Relaxed structures: amorphous Fe74B15Nb11

A learned potential made each cell by melting and quenching, and DFT then relaxed it at 0 K.

A cell of the glass, with its volume free (15 B, 74 Fe and 11 Nb atoms), relaxed in r2SCAN:
100
Lattice="10.5102 0 0 0 10.5102 0 0 0 10.5102" pbc="T T T"
Fe 9.863 7.616 0.042
Fe 7.021 4.682 0.107
Fe 9.648 4.989 0.091
Fe 1.61 5.938 0.128
Fe 7.883 9.263 0.115
Fe 4.807 3.621 0.284
Fe 2.588 3.076 0.426
B 1.764 1.14 0.453
Fe 1.423 8.392 0.589
Fe 8.346 2.636 0.697
B 3.402 5.116 0.814
Fe 0.085 2.351 0.867
Fe 5.952 7.761 0.867
B 9.149 0.569 1.018
Fe 2.856 10.135 1.094
Fe 6.969 0.522 1.323
Fe 3.579 7.653 1.35
Fe 4.533 1.35 1.452
Fe 5.21 5.463 1.782
Fe 1.194 4.316 1.893
Nb 7.985 6.624 1.93
Fe 9.475 9.07 1.916
Fe 0.122 6.558 2.001
Fe 0.568 0.323 2.201
B 3.636 3.831 2.19
Nb 6.451 3.095 2.38
Fe 9.135 4.25 2.41
Fe 4.902 9.51 2.375
Fe 2.25 1.973 2.479
Fe 2.8 5.969 2.753
Fe 7.165 8.903 2.826
Fe 8.785 1.556 2.866
Fe 5.245 7.176 3.333
Nb 1.232 8.526 3.295
B 3.517 8.327 3.494
Fe 4.341 2.192 3.628
Fe 3.262 0.055 3.712
Fe 6.251 0.54 3.663
Fe 0.335 2.778 3.736
Fe 6.921 5.242 3.795
Fe 4.667 4.669 4.01
Fe 9.442 7.526 4.062
Fe 2.486 3.993 4.164
Nb 0.537 5.565 4.354
Nb 8.942 9.96 4.395
B 2.52 1.905 4.637
Fe 8.394 3.389 4.551
Fe 1.085 0.463 4.689
Fe 7.074 7.409 4.892
B 7.65 1.435 4.969
Fe 3.17 6.794 4.972
B 2.725 8.97 5.026
Fe 4.854 8.837 5.145
Fe 5.978 2.898 5.17
B 5.236 6.309 5.246
B 3.788 2.851 5.446
Fe 8.62 5.615 5.427
Fe 9.755 1.754 5.648
Fe 5.856 0.56 6.024
B 8.785 8.233 6.011
Nb 0.598 8.819 6.096
Fe 2.962 0.289 6.333
Fe 4.033 4.694 6.321
Fe 6.505 4.985 6.365
Fe 10.01 4.032 6.457
Nb 1.71 2.837 6.637
Fe 1.852 5.764 6.63
Fe 8.462 0.101 6.741
Fe 6.785 8.993 6.654
Fe 10.081 6.638 6.858
Fe 2.925 8.136 6.995
Nb 7.608 2.467 7.147
Fe 4.762 2.372 7.221
Fe 4.868 6.755 7.339
Fe 7.718 6.954 7.346
Fe 0.26 0.586 7.595
Fe 4.568 9.653 7.766
Fe 8.377 4.885 8.206
Fe 0.507 4.986 8.431
Nb 9.138 8.875 8.376
Fe 6.626 0.106 8.51
Fe 5.804 3.975 8.545
B 6.455 5.912 8.523
Fe 1.132 7.443 8.675
Fe 9.865 2.933 8.776
Nb 3.065 4.614 8.819
Fe 2.096 9.871 8.795
B 9.598 6.479 8.859
Fe 6.168 8.179 8.912
Fe 1.433 2.029 9.102
Nb 3.831 1.42 9.301
B 7.834 3.216 9.329
Fe 8.675 0.96 9.446
Fe 3.464 7.908 9.429
Fe 7.804 6.79 9.842
Fe 4.932 6.087 9.93
Fe 6.279 1.993 9.991
B 0.911 3.887 10.1
Fe 0.147 10.301 10.263
Fe 5.011 9.842 10.375

A cell of the glass, with its volume free (15 B, 74 Fe and 11 Nb atoms), relaxed in r2SCAN:
100
Lattice="10.4882 0 0 0 10.4882 0 0 0 10.4882" pbc="T T T"
Nb 2.622 0.928 0.03
Fe 9.591 5.557 0.019
Fe 8.822 2.739 0.5
Fe 7.396 8.854 0.631
Fe 5.239 0.032 0.838
Fe 2.557 3.431 0.884
Fe 1.032 7.015 0.869
Fe 3.003 8.789 0.883
B 9.39 9.507 1.042
Fe 7.687 0.634 1.1
Fe 10.399 0.895 1.403
Fe 5.812 5.256 1.394
Fe 6.413 2.84 1.626
Fe 5.084 7.713 1.618
Fe 2.979 5.827 1.651
Fe 0.334 4.186 1.775
Fe 8.196 4.791 1.765
B 4.34 3.905 1.917
Fe 9.318 7.043 1.868
Fe 3.926 1.809 2.158
B 6.474 9.343 2.323
B 1.665 2.068 2.445
Fe 2.286 10.45 2.438
Fe 0.455 8.872 2.492
Fe 7.138 6.988 2.747
Fe 8.543 9.764 2.946
Fe 4.527 9.74 3.037
Fe 6.378 0.862 3.112
Nb 8.702 2.204 3.133
Fe 1.031 6.149 3.249
Fe 2.806 7.97 3.237
Fe 2.626 3.953 3.304
Fe 6.887 4.204 3.63
Nb 4.766 5.73 3.654
Fe 0.305 0.719 3.761
Fe 4.846 2.87 3.985
Nb 9.355 5.085 4.007
Fe 9.095 7.745 4.121
Fe 0.704 2.965 4.263
B 0.915 7.872 4.345
B 1.612 9.543 4.296
Fe 2.816 1.474 4.389
Fe 6.651 8.907 4.368
B 6.706 2.216 4.76
B 3.275 9.766 4.772
B 1.205 4.842 5.022
Fe 5.198 0.415 5.082
Fe 2.607 6.32 5.129
Fe 4.544 8.039 5.057
Fe 7.928 0.427 5.166
Fe 10.274 9.413 5.219
Fe 8.412 3.182 5.455
Nb 7.212 6.268 5.481
Fe 5.88 3.988 5.839
Nb 3.434 4.048 5.9
B 4.837 6.09 5.969
Fe 9.925 1.328 6.111
Nb 10.434 6.69 6.133
Fe 2.084 8.347 6.124
Fe 1.769 0.147 6.243
Fe 8.212 8.721 6.253
Fe 10.471 3.868 6.367
B 8.91 5.114 6.458
Fe 4.183 1.768 6.69
Fe 1.708 2.366 6.7
Fe 6.861 1.875 6.887
Fe 4.005 9.645 6.901
Fe 5.972 7.86 7.003
Fe 6.323 10.173 7.27
Fe 3.61 6.967 7.432
B 8.331 0.365 7.519
Fe 7.589 4.09 7.481
Fe 1.824 5.199 7.472
Nb 10.311 9.242 7.778
Fe 5.745 5.696 7.865
B 2.831 0.826 7.978
Fe 8.403 6.685 8.068
Fe 5.27 3.294 8.173
Fe 9.228 2.321 8.274
B 0.806 3.36 8.301
Fe 9.847 4.795 8.389
Fe 0.809 1.021 8.562
Fe 7.751 8.925 8.634
Fe 0.706 7.027 8.719
Fe 2.446 9.326 8.66
Fe 2.844 2.94 8.788
Fe 4.756 0.722 8.879
Fe 6.986 1.749 9.39
Nb 5.121 8.438 9.366
Fe 9.11 0.232 9.748
Fe 2.823 7.175 9.719
Nb 7.208 4.3 9.814
B 6.611 10.247 9.764
Fe 1.459 4.949 9.902
Nb 4.228 5.18 9.893
Fe 9.402 7.972 10.04
Fe 0.503 2.67 10.231
Fe 7.093 6.721 10.32
Fe 4.772 2.69 10.472
Fe 0.789 9.472 10.455

A cell of the glass, with its volume free (15 B, 74 Fe and 11 Nb atoms), relaxed in r2SCAN:
100
Lattice="10.5229 0 0 0 10.5229 0 0 0 10.5229" pbc="T T T"
Fe 9.989 7.04 0.142
Fe 1.213 8.688 0.211
Fe 3.85 2.393 0.377
Fe 7.733 6.03 0.445
Fe 2.416 0.309 0.523
Fe 5.4 7.878 0.476
Fe 5.07 0.035 0.583
Fe 10.168 1.893 0.646
Fe 1.014 4.311 0.848
Fe 9.594 9.639 0.912
Nb 5.349 5.257 1.027
Nb 2.557 6.572 1.057
Fe 7.845 1.278 1.324
Fe 8.405 3.624 1.424
Fe 3.367 8.955 1.633
Fe 7.236 9.489 1.551
Fe 5.72 2.724 1.797
Fe 9.859 5.493 1.996
Fe 1.694 2.181 2.082
Fe 3.163 4.115 2.149
B 6.525 7.243 2.051
Fe 8.554 7.552 2.069
Fe 0.433 7.691 2.333
B 6.108 0.811 2.495
Fe 3.794 0.96 2.546
Nb 1.161 10.207 2.618
Fe 5.353 9.438 2.911
Nb 4.482 6.884 3.226
B 2.314 7.891 3.197
Fe 9.778 1.716 3.291
B 9.092 3.99 3.289
Fe 0.559 3.813 3.421
Fe 7.43 2.6 3.461
Nb 7.266 5.413 3.452
Fe 1.818 5.851 3.467
Fe 9.408 9.187 3.478
Fe 5.016 4.135 3.769
Fe 7.038 8.056 3.991
Fe 3.342 9.431 4.093
Nb 7.531 10.496 4.215
Fe 2.687 3.267 4.403
Nb 9.752 6.391 4.522
Nb 5.189 1.539 4.616
Fe 2.233 0.927 4.667
Fe 0.971 8.478 4.746
B 3.449 5.246 4.827
Fe 10.428 0.131 5.164
Fe 9.182 3.944 5.264
B 7.698 6.942 5.409
Fe 3.044 7.274 5.438
Fe 5.267 9.151 5.479
Fe 6.719 3.591 5.579
Fe 8.471 1.756 5.689
Fe 0.535 2.497 5.685
Fe 1.322 5.058 5.678
Nb 5.486 6.121 5.817
Fe 4.289 3.611 6.093
Fe 9.11 8.63 6.064
B 2.809 2.157 6.257
Fe 2.654 9.444 6.393
Fe 7.825 5.422 6.639
Fe 0.788 7.278 6.76
B 0.487 9.417 6.792
Fe 4.391 0.688 6.866
Fe 6.907 0.375 7
B 5.805 2.298 7.029
Fe 6.961 8.095 6.982
Fe 3.229 5.49 7.185
Fe 9.471 0.335 7.353
Fe 1.576 0.906 7.359
Fe 10.03 4.624 7.449
Fe 1.764 3.565 7.532
Fe 4.636 8.013 7.505
B 2.725 7.479 7.698
Fe 7.949 2.893 7.794
Fe 5.843 4.291 7.886
B 8.048 9.433 8.051
Fe 3.824 2.672 8.216
Fe 8.964 6.673 8.43
Fe 10.154 2.337 8.541
Fe 1.726 9.078 8.481
B 7.898 4.909 8.591
Fe 9.936 8.775 8.745
Fe 6.474 6.523 8.815
Fe 5.963 9.52 8.924
Fe 3.534 0.326 9.016
Nb 1.198 6.27 9.024
B 0.782 4.003 9.239
Fe 4.169 6.248 9.233
Nb 6.029 1.711 9.337
Fe 8.35 0.375 9.537
Fe 0.445 0.24 9.556
B 4.863 3.9 9.657
Fe 3.571 8.547 9.726
Fe 1.764 2.228 9.757
Fe 2.872 4.346 9.838
Fe 9.432 4.411 9.92
B 8.422 2.452 9.995
Fe 7.847 8.344 9.955
Fe 6.932 3.931 10.076

A cell of the glass, with its volume free (15 B, 74 Fe and 11 Nb atoms), relaxed in r2SCAN:
100
Lattice="10.5014 0 0 0 10.5014 0 0 0 10.5014" pbc="T T T"
Fe 6.085 8.38 0.111
Fe 7.291 10.475 0.329
B 6.69 2.03 0.401
Fe 7.544 6.263 0.381
Fe 2.857 2.132 0.59
Nb 2.514 6.717 0.745
B 1.471 3.699 0.779
Fe 9.889 9.668 0.862
Nb 4.708 0.301 0.966
Fe 5.073 3.011 1.027
Fe 2.203 9.634 1.007
Fe 0.618 1.373 1.127
Fe 5.098 5.539 1.106
Fe 8.614 1.825 1.212
Fe 9.992 6.807 1.177
Fe 7.218 3.964 1.351
Fe 9.974 3.71 1.459
B 0.774 8.311 1.616
Fe 8.019 8.293 1.647
Fe 4.306 8.094 1.669
Fe 3.238 4.138 2.013
B 2.569 0.872 2.203
Fe 1.132 5.242 2.191
Fe 6.591 1.612 2.626
Fe 6.196 6.939 2.578
Fe 6.127 9.508 2.646
Fe 8.575 10.412 2.751
Fe 4.129 2.048 2.989
Fe 1.563 2.685 2.977
Nb 8.581 5.854 3.131
Fe 3.565 9.808 3.107
Fe 3.623 6.146 3.206
Fe 2.019 7.931 3.267
Fe 9.816 8.2 3.314
Nb 0.801 10.223 3.283
Fe 8.251 3.513 3.365
B 10.419 4.121 3.441
Nb 5.656 4.207 3.502
Fe 9.795 1.895 3.581
B 2.674 0.945 4.031
B 7.11 0.11 4.137
Fe 0.484 6.238 4.2
Fe 7.603 8.407 4.267
Fe 4.687 8.058 4.373
B 6.681 6.397 4.485
Fe 4.998 0.402 4.61
Fe 2.146 4.541 4.559
Nb 7.303 2.165 5.245
Fe 0.948 1.303 5.26
Fe 9.784 4.104 5.329
Fe 4.746 5.721 5.292
Fe 9.097 10.454 5.272
Nb 3.627 2.552 5.476
Fe 2.554 7.02 5.485
Fe 2.793 9.679 5.481
Fe 0.388 8.529 5.608
Fe 7.375 4.927 5.749
Fe 9.028 6.706 5.714
Fe 6.652 9.976 5.989
B 5.618 3.799 6.128
B 4.928 9.051 6.115
Fe 6.417 7.398 6.191
Fe 1.218 3.26 6.595
Fe 0.875 5.769 6.583
Fe 9.611 1.961 6.784
Fe 5.499 1.735 6.879
Fe 3.26 4.809 6.922
Fe 8.338 8.689 6.965
Fe 4.068 7.591 7.191
Fe 1.739 0.742 7.329
Fe 4.266 10.335 7.466
Fe 5.464 5.457 7.557
Fe 10.105 10.098 7.597
Fe 7.206 3.416 7.68
Fe 9.618 4.546 7.674
Fe 1.892 8.767 7.652
B 4.965 3.517 7.849
Fe 10.194 7.357 7.86
Fe 3.106 2.514 8.021
Nb 7.451 0.586 8.153
B 1.588 4.518 8.192
Nb 7.669 6.295 8.197
Fe 6.057 8.626 8.169
Fe 2.34 6.524 8.505
B 8.896 2.686 8.577
Fe 5.254 1.941 9.267
Nb 0.703 2.637 9.255
B 5.317 10.197 9.339
Fe 3.172 0.555 9.351
Fe 4.82 6.64 9.508
Fe 8.611 8.55 9.584
Fe 3.598 8.735 9.591
Fe 0.984 10.3 9.579
Fe 9.329 0.93 9.673
Fe 6.202 4.325 9.68
B 9.453 6.497 9.705
Nb 3.436 4.3 9.752
Fe 8.747 4.321 9.907
Fe 0.642 5.287 9.928
Fe 0.731 7.964 9.891
